Relaxed structures from a DFT study of SiCl adsorbed on Si-terminated TiSi(210) (axes b < c < a)

They can include metastable forms and reference structures, such as a clean host or a free molecule. Learned potentials proposed many of the starting structures, and made any amorphous part.

A slab (ClSi33Ti32), relaxed in rev-vdW-DF2 with the first 36 atoms held:
66
Lattice="10.9641 0 0 -4.5495 8.8918 0 0 0 25" pbc="T T F"
Si -0.157 1.901 6
Si 4.657 3.206 6
Si -2.432 6.347 6
Si 2.382 7.652 6
Ti 2.087 3.151 6.142
Ti 6.984 4.295 6.142
Ti -0.188 7.597 6.142
Ti 4.709 8.741 6.142
Ti 1.447 0.019 6.636
Ti 6.344 1.162 6.636
Ti -0.828 4.465 6.636
Ti 4.069 5.608 6.636
Si 3.774 1.107 6.778
Si 8.588 2.413 6.778
Si 1.499 5.553 6.778
Si 6.313 6.859 6.778
Si 8.401 0.67 8.426
Si 2.251 1.975 8.426
Si 6.126 5.116 8.426
Si -0.024 6.421 8.426
Ti -0.319 1.92 8.568
Ti 4.578 3.064 8.568
Ti -2.594 6.366 8.568
Ti 2.303 7.51 8.568
Ti 7.73 3.234 9.062
Ti 1.663 4.377 9.062
Ti 5.455 7.68 9.062
Ti -0.612 8.823 9.062
Si 6.182 1.181 9.204
Si -0.907 4.322 9.204
Si 3.907 5.627 9.204
Si -3.182 8.768 9.204
Si -0.155 0.744 10.852
Si 3.72 3.885 10.852
Si -2.43 5.19 10.852
Si 1.445 8.331 10.852
Ti 8.231 0.691 11.036
Ti 2.172 1.821 11.041
Ti 5.96 5.137 11.034
Ti -0.093 6.264 11.036
Ti 5.314 2.01 11.497
Ti -0.74 3.145 11.504
Ti 3.039 6.441 11.522
Ti -3.027 7.588 11.499
Si 7.627 3.132 11.626
Si 5.345 7.576 11.622
Si -0.753 8.789 11.618
Si 1.519 4.351 11.666
Ti -0.201 0.613 13.349
Ti 3.611 3.849 13.341
Ti -2.48 5.065 13.351
Ti 1.3 8.354 13.36
Si 1.306 2.705 13.521
Si 6.189 3.908 13.52
Si -0.967 7.155 13.465
Si 3.917 8.345 13.503
Ti 2.949 0.823 13.768
Ti 7.866 1.881 13.766
Ti 5.659 6.351 13.76
Ti 0.674 5.261 13.92
Si 5.241 1.833 14.176
Si -0.947 3.138 14.16
Si 3.113 6.191 14.239
Si -3.169 7.625 14.193
Si 1.608 7.34 15.715
Cl 0.456 5.494 16.339

A slab (ClSi33Ti32), relaxed in rev-vdW-DF2 with the first 36 atoms held:
66
Lattice="10.9641 0 0 -4.5495 8.8918 0 0 0 25" pbc="T T F"
Si -0.157 1.901 6
Si 4.657 3.206 6
Si -2.432 6.347 6
Si 2.382 7.652 6
Ti 2.087 3.151 6.142
Ti 6.984 4.295 6.142
Ti -0.188 7.597 6.142
Ti 4.709 8.741 6.142
Ti 1.447 0.019 6.636
Ti 6.344 1.162 6.636
Ti -0.828 4.465 6.636
Ti 4.069 5.608 6.636
Si 3.774 1.107 6.778
Si 8.588 2.413 6.778
Si 1.499 5.553 6.778
Si 6.313 6.859 6.778
Si 8.401 0.67 8.426
Si 2.251 1.975 8.426
Si 6.126 5.116 8.426
Si -0.024 6.421 8.426
Ti -0.319 1.92 8.568
Ti 4.578 3.064 8.568
Ti -2.594 6.366 8.568
Ti 2.303 7.51 8.568
Ti 7.73 3.234 9.062
Ti 1.663 4.377 9.062
Ti 5.455 7.68 9.062
Ti -0.612 8.823 9.062
Si 6.182 1.181 9.204
Si -0.907 4.322 9.204
Si 3.907 5.627 9.204
Si -3.182 8.768 9.204
Si -0.155 0.744 10.852
Si 3.72 3.885 10.852
Si -2.43 5.19 10.852
Si 1.445 8.331 10.852
Ti 8.235 0.687 11.032
Ti 2.196 1.809 11.01
Ti 5.958 5.13 11.033
Ti -0.116 6.283 11.049
Ti 5.324 1.996 11.516
Ti -0.751 3.155 11.505
Ti 3.046 6.46 11.49
Ti -3.011 7.588 11.508
Si 7.626 3.128 11.628
Si 1.52 4.383 11.619
Si 5.351 7.571 11.616
Si -0.754 8.805 11.706
Ti -0.23 0.572 13.34
Si 1.239 2.641 13.267
Ti 3.588 3.862 13.352
Ti -2.456 5.045 13.357
Ti 1.338 8.333 13.367
Si 6.197 3.897 13.523
Si 3.905 8.342 13.515
Si -0.951 7.157 13.573
Ti 7.87 1.876 13.766
Ti 5.586 6.33 13.763
Ti 0.669 5.202 13.855
Ti 2.89 0.882 13.986
Si 5.287 1.798 14.172
Si -0.926 3.124 14.211
Si 2.975 6.27 14.161
Si -3.21 7.561 14.168
Si 2.143 3.492 15.386
Cl 2.135 1.365 16.317

A slab (ClSi33Ti32), relaxed in rev-vdW-DF2 with the first 36 atoms held:
66
Lattice="10.9641 0 0 -4.5495 8.8918 0 0 0 25" pbc="T T F"
Si -0.157 1.901 6
Si 4.657 3.206 6
Si -2.432 6.347 6
Si 2.382 7.652 6
Ti 2.087 3.151 6.142
Ti 6.984 4.295 6.142
Ti -0.188 7.597 6.142
Ti 4.709 8.741 6.142
Ti 1.447 0.019 6.636
Ti 6.344 1.162 6.636
Ti -0.828 4.465 6.636
Ti 4.069 5.608 6.636
Si 3.774 1.107 6.778
Si 8.588 2.413 6.778
Si 1.499 5.553 6.778
Si 6.313 6.859 6.778
Si 8.401 0.67 8.426
Si 2.251 1.975 8.426
Si 6.126 5.116 8.426
Si -0.024 6.421 8.426
Ti -0.319 1.92 8.568
Ti 4.578 3.064 8.568
Ti -2.594 6.366 8.568
Ti 2.303 7.51 8.568
Ti 7.73 3.234 9.062
Ti 1.663 4.377 9.062
Ti 5.455 7.68 9.062
Ti -0.612 8.823 9.062
Si 6.182 1.181 9.204
Si -0.907 4.322 9.204
Si 3.907 5.627 9.204
Si -3.182 8.768 9.204
Si -0.155 0.744 10.852
Si 3.72 3.885 10.852
Si -2.43 5.19 10.852
Si 1.445 8.331 10.852
Ti 8.224 0.682 11.037
Ti 2.17 1.822 11.042
Ti 5.957 5.141 11.033
Ti -0.105 6.261 11.032
Ti 5.325 1.992 11.536
Ti -0.738 3.15 11.504
Ti 3.05 6.447 11.514
Ti -3.026 7.586 11.507
Si 7.628 3.127 11.632
Si 1.526 4.348 11.626
Si 5.348 7.58 11.624
Si -0.767 8.795 11.618
Ti 1.273 8.319 13.336
Ti -0.209 0.63 13.357
Ti 3.595 3.936 13.365
Ti -2.487 5.077 13.352
Si 1.323 2.725 13.517
Si 6.184 3.935 13.503
Si -0.992 7.152 13.509
Si 3.917 8.37 13.512
Ti 2.934 0.8 13.783
Ti 7.909 1.957 13.82
Ti 0.67 5.282 13.763
Ti 5.579 6.35 13.771
Si 5.204 1.851 14.209
Si -0.899 3.209 14.194
Si 2.967 6.291 14.194
Si -3.223 7.621 14.187
Si 6.849 0.539 15.465
Cl 1.873 8.75 17.383

A slab (ClSi33Ti32), relaxed in rev-vdW-DF2 with the first 36 atoms held:
66
Lattice="10.9641 0 0 -4.5495 8.8918 0 0 0 25" pbc="T T F"
Si -0.157 1.901 6
Si 4.657 3.206 6
Si -2.432 6.347 6
Si 2.382 7.652 6
Ti 2.087 3.151 6.142
Ti 6.984 4.295 6.142
Ti -0.188 7.597 6.142
Ti 4.709 8.741 6.142
Ti 1.447 0.019 6.636
Ti 6.344 1.162 6.636
Ti -0.828 4.465 6.636
Ti 4.069 5.608 6.636
Si 3.774 1.107 6.778
Si 8.588 2.413 6.778
Si 1.499 5.553 6.778
Si 6.313 6.859 6.778
Si 8.401 0.67 8.426
Si 2.251 1.975 8.426
Si 6.126 5.116 8.426
Si -0.024 6.421 8.426
Ti -0.319 1.92 8.568
Ti 4.578 3.064 8.568
Ti -2.594 6.366 8.568
Ti 2.303 7.51 8.568
Ti 7.73 3.234 9.062
Ti 1.663 4.377 9.062
Ti 5.455 7.68 9.062
Ti -0.612 8.823 9.062
Si 6.182 1.181 9.204
Si -0.907 4.322 9.204
Si 3.907 5.627 9.204
Si -3.182 8.768 9.204
Si -0.155 0.744 10.852
Si 3.72 3.885 10.852
Si -2.43 5.19 10.852
Si 1.445 8.331 10.852
Ti 8.23 0.691 11.029
Ti 2.173 1.814 11.035
Ti 5.958 5.138 11.036
Ti -0.101 6.271 11.046
Ti 5.319 2.001 11.511
Ti -0.743 3.143 11.505
Ti 3.044 6.442 11.514
Ti -3.016 7.594 11.515
Si 7.628 3.13 11.618
Si 1.523 4.347 11.619
Si 5.35 7.571 11.622
Si -0.753 8.805 11.673
Ti 3.608 3.925 13.349
Ti -2.441 5.033 13.343
Ti -0.188 0.625 13.35
Ti 1.349 8.349 13.354
Si 1.325 2.731 13.473
Si 6.202 3.914 13.519
Si -0.912 7.153 13.516
Si 3.918 8.355 13.51
Ti 7.888 1.9 13.762
Ti 0.685 5.253 13.778
Ti 5.578 6.334 13.771
Ti 2.933 0.815 13.955
Si 5.288 1.827 14.161
Si -0.907 3.178 14.176
Si 2.971 6.28 14.201
Si -3.162 7.465 14.177
Si 0.683 0.229 15.715
Cl 2.715 1.025 16.379

A slab (ClSi33Ti32), relaxed in rev-vdW-DF2 with the first 36 atoms held:
66
Lattice="10.9641 0 0 -4.5495 8.8918 0 0 0 25" pbc="T T F"
Si -0.157 1.901 6
Si 4.657 3.206 6
Si -2.432 6.347 6
Si 2.382 7.652 6
Ti 2.087 3.151 6.142
Ti 6.984 4.295 6.142
Ti -0.188 7.597 6.142
Ti 4.709 8.741 6.142
Ti 1.447 0.019 6.636
Ti 6.344 1.162 6.636
Ti -0.828 4.465 6.636
Ti 4.069 5.608 6.636
Si 3.774 1.107 6.778
Si 8.588 2.413 6.778
Si 1.499 5.553 6.778
Si 6.313 6.859 6.778
Si 8.401 0.67 8.426
Si 2.251 1.975 8.426
Si 6.126 5.116 8.426
Si -0.024 6.421 8.426
Ti -0.319 1.92 8.568
Ti 4.578 3.064 8.568
Ti -2.594 6.366 8.568
Ti 2.303 7.51 8.568
Ti 7.73 3.234 9.062
Ti 1.663 4.377 9.062
Ti 5.455 7.68 9.062
Ti -0.612 8.823 9.062
Si 6.182 1.181 9.204
Si -0.907 4.322 9.204
Si 3.907 5.627 9.204
Si -3.182 8.768 9.204
Si -0.155 0.744 10.852
Si 3.72 3.885 10.852
Si -2.43 5.19 10.852
Si 1.445 8.331 10.852
Ti 8.233 0.682 11.039
Ti 2.169 1.831 11.023
Ti 5.959 5.152 11.046
Ti -0.104 6.276 11.032
Ti 5.32 1.993 11.478
Ti -0.735 3.137 11.505
Ti 3.049 6.46 11.516
Ti -3.02 7.598 11.493
Si 1.517 4.363 11.614
Si -0.76 8.799 11.617
Si 7.647 3.105 11.651
Si 5.358 7.581 11.69
Ti -2.471 5.076 13.337
Ti 1.311 8.39 13.349
Ti -0.217 0.673 13.361
Ti 3.562 3.949 13.358
Si 6.111 3.919 13.366
Si 1.312 2.743 13.497
Si -0.969 7.191 13.517
Si 3.9 8.414 13.555
Ti 2.911 0.832 13.753
Ti 0.671 5.291 13.766
Ti 5.598 6.326 13.908
Ti 7.841 1.996 13.964
Si 5.158 1.851 14.107
Si -3.215 7.684 14.147
Si -0.888 3.204 14.182
Si 2.945 6.328 14.201
Si 7.205 4.694 15.435
Cl 7.359 2.53 16.358
